Relaxed surfaces of Cr2Mn7Si2B9 (Cmcm)

Miller indices refer to the conventional cell with roughly a = 3.0 Å, b = 79.6 Å, c = 2.9 Å. A slab's termination, or an adsorbate's site, needn't be the most stable one. Unless it was free, the lattice is the bulk crystal's, which may come from another functional.

A (010) slab with B9Mn7 beyond the crystal's formula (B36Cr6Mn28Si6, net moment 1.6 μB), relaxed in r2SCAN:
76
Lattice="2.9552 0 0 0 3.0292 0 0 0 86.7042" pbc="T T F"
Si 0.739 0 7.075
Mn 2.216 1.515 8.567
B 0.739 0 9.214
B 2.216 0 10.21
Mn 0.739 1.515 10.804
Mn 2.216 0 12.413
B 0.739 1.515 13.005
B 2.216 1.515 14.019
Mn 0.739 0 14.603
Mn 2.216 1.515 16.207
B 0.739 0 16.795
B 2.216 0 17.813
Mn 0.739 1.515 18.395
Mn 2.216 0 20.01
B 0.739 1.515 20.574
B 2.216 1.515 21.52
Cr 0.739 0 22.33
B 2.216 1.515 23.227
B 0.739 1.515 24.082
Cr 2.216 0 24.978
B 0.739 1.515 25.788
B 2.216 1.515 26.735
Mn 0.739 0 27.299
Mn 2.216 1.515 28.914
B 0.739 0 29.497
B 2.216 0 30.514
Mn 0.739 1.515 31.102
Mn 2.216 0 32.707
B 0.739 1.515 33.292
B 2.216 1.515 34.306
Mn 0.739 0 34.893
Mn 2.216 1.515 36.506
B 0.739 0 37.101
B 2.216 0 38.083
Mn 0.739 1.515 38.718
Si 2.216 0 40.174
Cr 0.739 1.515 41.474
Si 2.216 0 42.668
Si 0.739 1.515 44.036
Cr 2.216 0 45.231
Si 0.739 1.515 46.53
Mn 2.216 0 47.987
B 0.739 1.515 48.621
B 2.216 1.515 49.604
Mn 0.739 0 50.198
Mn 2.216 1.515 51.811
B 0.739 0 52.398
B 2.216 0 53.412
Mn 0.739 1.515 53.997
Mn 2.216 0 55.602
B 0.739 1.515 56.19
B 2.216 1.515 57.207
Mn 0.739 0 57.79
Mn 2.216 1.515 59.405
B 0.739 0 59.97
B 2.216 0 60.916
Cr 0.739 1.515 61.726
B 2.216 0 62.622
B 0.739 0 63.477
Cr 2.216 1.515 64.374
B 0.739 0 65.184
B 2.216 0 66.13
Mn 0.739 1.515 66.694
Mn 2.216 0 68.309
B 0.739 1.515 68.891
B 2.216 1.515 69.909
Mn 0.739 0 70.497
Mn 2.216 1.515 72.101
B 0.739 0 72.685
B 2.216 0 73.699
Mn 0.739 1.515 74.291
Mn 2.216 0 75.9
B 0.739 1.515 76.494
B 2.216 1.515 77.49
Mn 0.739 0 78.137
Si 2.216 1.515 79.629

A (010) slab with Si2 beyond the crystal's formula (B36Cr8Mn28Si10, net moment 1 μB), relaxed in r2SCAN:
82
Lattice="2.9552 0 0 0 6.0585 0 0 0 55.0376" pbc="T T F"
Si 2.216 0 7.11
Si 0.739 1.52 8.473
Si 0.739 4.539 8.473
Cr 2.216 0 9.732
Cr 2.216 3.029 9.708
Si 0.739 1.494 10.998
Si 0.739 4.564 10.998
Mn 2.216 3.029 12.448
Mn 2.216 0 12.461
B 0.739 1.514 13.094
B 0.739 4.545 13.094
B 2.216 1.517 14.073
B 2.216 4.541 14.073
Mn 0.739 0 14.671
Mn 0.739 3.029 14.667
Mn 2.216 1.515 16.281
Mn 2.216 4.544 16.281
B 0.739 0 16.868
B 0.739 3.029 16.868
B 2.216 0 17.882
B 2.216 3.029 17.882
Mn 0.739 1.515 18.467
Mn 0.739 4.544 18.467
Mn 2.216 0 20.072
Mn 2.216 3.029 20.071
B 0.739 1.514 20.659
B 0.739 4.544 20.659
B 2.216 1.515 21.676
B 2.216 4.544 21.676
Mn 0.739 0 22.259
Mn 0.739 3.029 22.259
Mn 2.216 1.515 23.875
Mn 2.216 4.544 23.875
B 0.739 0 24.439
B 0.739 3.029 24.439
B 2.216 0 25.385
B 2.216 3.029 25.385
Cr 0.739 1.515 26.195
Cr 0.739 4.544 26.195
B 2.216 0 27.091
B 2.216 3.029 27.091
B 0.739 0 27.946
B 0.739 3.029 27.946
Cr 2.216 1.515 28.843
Cr 2.216 4.544 28.843
B 0.739 0 29.653
B 0.739 3.029 29.653
B 2.216 0 30.599
B 2.216 3.029 30.599
Mn 0.739 1.515 31.163
Mn 0.739 4.544 31.163
Mn 2.216 0 32.778
Mn 2.216 3.029 32.778
B 0.739 1.515 33.361
B 0.739 4.544 33.361
B 2.216 1.515 34.378
B 2.216 4.544 34.378
Mn 0.739 0 34.966
Mn 0.739 3.029 34.966
Mn 2.216 1.514 36.571
Mn 2.216 4.544 36.571
B 0.739 0 37.156
B 0.739 3.029 37.155
B 2.216 0 38.17
B 2.216 3.029 38.169
Mn 0.739 1.514 38.757
Mn 0.739 4.544 38.757
Mn 2.216 0 40.37
Mn 2.216 3.029 40.367
B 0.739 1.512 40.965
B 0.739 4.546 40.965
B 2.216 1.515 41.944
B 2.216 4.543 41.944
Mn 0.739 0 42.59
Mn 0.739 3.029 42.577
Si 2.216 1.535 44.04
Si 2.216 4.523 44.04
Cr 0.739 0 45.329
Cr 0.739 3.029 45.306
Si 2.216 1.509 46.564
Si 2.216 4.549 46.564
Si 0.739 3.029 47.928
